Relaxed surfaces of Lu3Ni25 (P3m1)

Miller indices refer to the conventional cell with roughly a = 8.1 Å, c = 11.8 Å. A slab's termination, or an adsorbate's site, needn't be the most stable one. Unless it was free, the lattice is the bulk crystal's, which may come from another functional.

A (0001) slab (6 Lu and 50 Ni atoms, net moment 28.4 μB), relaxed in r2SCAN with the first 19 atoms held:
56
Lattice="8.1632 0 0 -4.0816 7.0695 0 0 0 25.333" pbc="T T F"
Ni 0 0 10.931
Ni 4.082 0.014 11.565
Ni 2.053 3.528 11.565
Ni 6.11 3.528 11.565
Ni 0 2.358 11.718
Ni -2.039 5.89 11.718
Ni 2.039 5.89 11.718
Ni 2.048 1.182 11.878
Ni 6.115 1.182 11.878
Ni 4.082 4.705 11.878
Ni 0 4.713 12.512
Lu 4.082 2.357 13.676
Ni -1.205 2.635 13.696
Ni 1.205 2.635 13.696
Ni -2.402 4.709 13.696
Ni 2.402 4.709 13.696
Ni -1.197 6.795 13.696
Ni 1.197 6.795 13.696
Lu 0 0 13.778
Ni 2.089 1.206 7.727
Ni 6.074 1.206 7.727
Ni 4.082 4.657 7.727
Ni 0 2.409 7.752
Ni -1.996 5.865 7.752
Ni 1.996 5.865 7.752
Ni 4.082 0.01 8.075
Ni 2.05 3.53 8.075
Ni 6.114 3.53 8.075
Ni 0 0 8.481
Ni 2.372 0.021 9.745
Ni 5.792 0.021 9.745
Ni 1.204 2.043 9.745
Ni 6.959 2.043 9.745
Lu 0 4.713 9.704
Ni 2.914 5.005 9.745
Ni 5.249 5.005 9.745
Lu 4.082 2.357 9.799
Ni 0 4.713 14.856
Ni 2.03 1.172 15.514
Ni 6.134 1.172 15.514
Ni 4.082 4.726 15.514
Ni 4.082 0.031 15.698
Ni 2.068 3.519 15.698
Ni 6.095 3.519 15.698
Ni 0 2.363 15.82
Ni -2.035 5.888 15.82
Ni 2.035 5.888 15.82
Ni 4.082 2.357 16.796
Lu 0 0 17.341
Lu 0 4.713 17.535
Ni 2.855 0.285 17.633
Ni 5.308 0.285 17.633
Ni 1.675 2.33 17.633
Ni 6.489 2.33 17.633
Ni 2.901 4.454 17.633
Ni 5.262 4.454 17.633
